Relaxed surfaces of AgPdMg3P3O12 (Imma)

Miller indices refer to the conventional cell with roughly a = 10.4 Å, b = 13.3 Å, c = 6.5 Å. A slab's termination, or an adsorbate's site, needn't be the most stable one. Unless it was free, the lattice is the bulk crystal's, which may come from another functional.

A (010) slab (4 Ag, 12 Mg, 48 O, 12 P and 4 Pd atoms), relaxed in HSE06+D4 with the first 44 atoms held:
80
Lattice="6.3816 0 0 0 10.4348 0 0 0 30.1745" pbc="T T F"
O 0.622 5.217 6.249
Ag 2.73 5.217 6.598
O 4.801 3.976 6.784
O 4.801 6.459 6.784
P 5.715 5.217 7.021
Mg 4.844 3.124 8.539
Mg 4.844 7.311 8.539
O 5.949 5.217 8.576
O 0.337 2.515 8.765
O 2.891 2.603 8.794
O 2.891 7.831 8.794
O 0.337 7.92 8.765
P 1.595 2.609 9.555
P 1.595 7.826 9.555
Pd 0 0 10.526
Mg 3.191 0 10.526
O 4.766 1.37 10.463
O 4.806 3.847 10.463
Mg 0 5.217 10.526
Pd 3.191 5.217 10.526
O 4.806 6.587 10.463
O 4.766 9.065 10.463
O 1.615 1.37 10.589
O 1.575 3.847 10.589
O 1.575 6.587 10.589
O 1.615 9.065 10.589
P 4.786 2.609 11.497
P 4.786 7.826 11.497
O 6.036 2.449 12.287
O 3.536 2.768 12.287
O 3.536 7.666 12.287
O 6.036 7.986 12.287
Mg 1.595 2.609 12.39
Mg 1.595 7.826 12.39
O 3.47 0 12.572
O 6.103 5.217 12.572
P 2.617 0 13.837
Ag 5.728 0 13.837
O 1.648 1.22 13.837
O 1.542 3.998 13.837
P 0.574 5.217 13.837
Ag 3.845 5.217 13.837
O 1.542 6.437 13.837
O 1.648 9.215 13.837
O 3.435 0.001 15.118
O 6.076 5.214 15.063
Mg 1.602 2.6 15.31
Mg 1.606 7.836 15.312
O 6.046 2.513 15.427
O 3.535 7.69 15.432
O 6.05 7.913 15.414
O 3.532 2.735 15.452
P 4.798 2.643 16.226
P 4.799 7.787 16.209
Mg 6.355 5.221 16.97
Mg 3.21 0.009 17.187
Pd 6.372 0.001 17.205
O 1.542 1.376 17.248
O 4.814 1.388 17.218
O 1.583 3.89 17.169
O 4.798 3.898 17.207
Pd 3.2 5.221 17.182
O 4.796 6.539 17.195
O 1.579 6.553 17.18
O 1.55 9.061 17.246
O 4.812 9.052 17.184
P 1.553 2.665 18.222
P 1.547 7.779 18.231
O 0.264 2.722 18.972
O 2.836 2.721 18.968
O 0.245 7.745 18.967
O 2.822 7.703 18.996
O 3.69 10.366 19.118
Mg 4.725 2.177 19.196
Mg 4.684 8.394 19.174
P 3.901 0.032 20.682
O 4.657 1.336 20.908
O 4.89 9.266 20.918
Ag 0.582 9.899 21.228
O 2.623 10.316 21.444

A (010) slab with CO added as an adsorbate (4 Ag, 1 C, 12 Mg, 49 O, 12 P and 4 Pd atoms), relaxed in HSE06+D4 with the first 44 atoms held:
82
Lattice="6.3816 0 0 0 10.4348 0 0 0 30.1745" pbc="T T F"
O 0.622 5.217 6.249
Ag 2.73 5.217 6.598
O 4.801 3.976 6.784
O 4.801 6.459 6.784
P 5.715 5.217 7.021
Mg 4.844 3.124 8.539
Mg 4.844 7.311 8.539
O 5.949 5.217 8.576
O 0.337 2.515 8.765
O 2.891 2.603 8.794
O 2.891 7.831 8.794
O 0.337 7.92 8.765
P 1.595 2.609 9.555
P 1.595 7.826 9.555
Pd 0 0 10.526
Mg 3.191 0 10.526
O 4.766 1.37 10.463
O 4.806 3.847 10.463
Mg 0 5.217 10.526
Pd 3.191 5.217 10.526
O 4.806 6.587 10.463
O 4.766 9.065 10.463
O 1.615 1.37 10.589
O 1.575 3.847 10.589
O 1.575 6.587 10.589
O 1.615 9.065 10.589
P 4.786 2.609 11.497
P 4.786 7.826 11.497
O 6.036 2.449 12.287
O 3.536 2.768 12.287
O 3.536 7.666 12.287
O 6.036 7.986 12.287
Mg 1.595 2.609 12.39
Mg 1.595 7.826 12.39
O 3.47 0 12.572
O 6.103 5.217 12.572
P 2.617 0 13.837
Ag 5.728 0 13.837
O 1.648 1.22 13.837
O 1.542 3.998 13.837
P 0.574 5.217 13.837
Ag 3.845 5.217 13.837
O 1.542 6.437 13.837
O 1.648 9.215 13.837
O 3.432 0.002 15.122
O 6.07 5.21 15.058
Mg 1.605 2.599 15.308
Mg 1.606 7.84 15.317
O 6.047 2.501 15.444
O 3.535 7.696 15.434
O 6.049 7.918 15.411
O 3.536 2.719 15.477
P 4.803 2.626 16.249
P 4.8 7.792 16.209
Mg 6.359 5.223 16.957
O 1.599 3.894 17.129
Mg 3.208 0.02 17.198
Pd 6.368 0.002 17.238
O 4.805 3.896 17.223
Pd 3.204 5.225 17.163
O 1.575 6.547 17.162
O 4.798 6.537 17.188
O 4.812 9.051 17.191
O 1.535 1.384 17.259
O 4.822 1.395 17.264
O 1.544 9.048 17.267
P 1.569 2.688 18.201
P 1.538 7.756 18.236
O 2.845 2.745 18.95
O 0.303 2.8 18.974
O 2.808 7.639 19.009
O 0.232 7.707 18.968
O 3.585 10.274 19.115
Mg 4.762 2.461 19.233
Mg 4.655 8.396 19.176
C 4.684 4.579 20.519
P 3.899 0.06 20.633
O 4.658 1.372 20.787
O 4.924 9.322 20.888
O 4.609 5.51 21.132
Ag 0.622 9.946 21.182
O 2.662 10.378 21.475

A (010) slab with CO added as an adsorbate (4 Ag, 1 C, 12 Mg, 49 O, 12 P and 4 Pd atoms), relaxed in HSE06+D4 with the first 44 atoms held:
82
Lattice="6.3816 0 0 0 10.4348 0 0 0 30.1745" pbc="T T F"
O 0.622 5.217 6.249
Ag 2.73 5.217 6.598
O 4.801 3.976 6.784
O 4.801 6.459 6.784
P 5.715 5.217 7.021
Mg 4.844 3.124 8.539
Mg 4.844 7.311 8.539
O 5.949 5.217 8.576
O 0.337 2.515 8.765
O 2.891 2.603 8.794
O 2.891 7.831 8.794
O 0.337 7.92 8.765
P 1.595 2.609 9.555
P 1.595 7.826 9.555
Pd 0 0 10.526
Mg 3.191 0 10.526
O 4.766 1.37 10.463
O 4.806 3.847 10.463
Mg 0 5.217 10.526
Pd 3.191 5.217 10.526
O 4.806 6.587 10.463
O 4.766 9.065 10.463
O 1.615 1.37 10.589
O 1.575 3.847 10.589
O 1.575 6.587 10.589
O 1.615 9.065 10.589
P 4.786 2.609 11.497
P 4.786 7.826 11.497
O 6.036 2.449 12.287
O 3.536 2.768 12.287
O 3.536 7.666 12.287
O 6.036 7.986 12.287
Mg 1.595 2.609 12.39
Mg 1.595 7.826 12.39
O 3.47 0 12.572
O 6.103 5.217 12.572
P 2.617 0 13.837
Ag 5.728 0 13.837
O 1.648 1.22 13.837
O 1.542 3.998 13.837
P 0.574 5.217 13.837
Ag 3.845 5.217 13.837
O 1.542 6.437 13.837
O 1.648 9.215 13.837
O 6.081 5.216 15.066
O 3.441 10.433 15.114
Mg 1.598 2.601 15.314
Mg 1.602 7.833 15.314
O 6.042 2.532 15.415
O 3.526 2.753 15.444
O 3.529 7.678 15.444
O 6.046 7.898 15.417
P 4.794 2.653 16.217
P 4.797 7.774 16.217
Mg 6.351 5.212 16.976
O 1.546 1.363 17.232
O 4.813 1.383 17.182
O 1.564 3.876 17.217
O 4.794 3.897 17.208
Pd 3.194 5.213 17.211
O 1.567 6.549 17.216
O 4.796 6.528 17.206
O 4.815 9.041 17.186
O 1.548 9.062 17.235
Mg 3.219 10.428 17.158
Pd 6.371 10.43 17.18
P 1.543 2.627 18.241
P 1.547 7.796 18.242
O 0.252 2.632 18.997
O 2.829 2.678 18.987
O 2.834 7.744 18.987
O 0.256 7.787 18.999
O 3.807 10.429 19.083
Mg 4.702 2.021 19.211
Mg 4.71 8.399 19.213
P 3.795 10.427 20.668
O 4.583 1.265 21.015
O 4.594 9.163 21.014
O 2.379 10.42 21.168
Ag 0.629 0.028 22.198
C 5.498 0.064 23.519
O 4.607 0.08 24.199
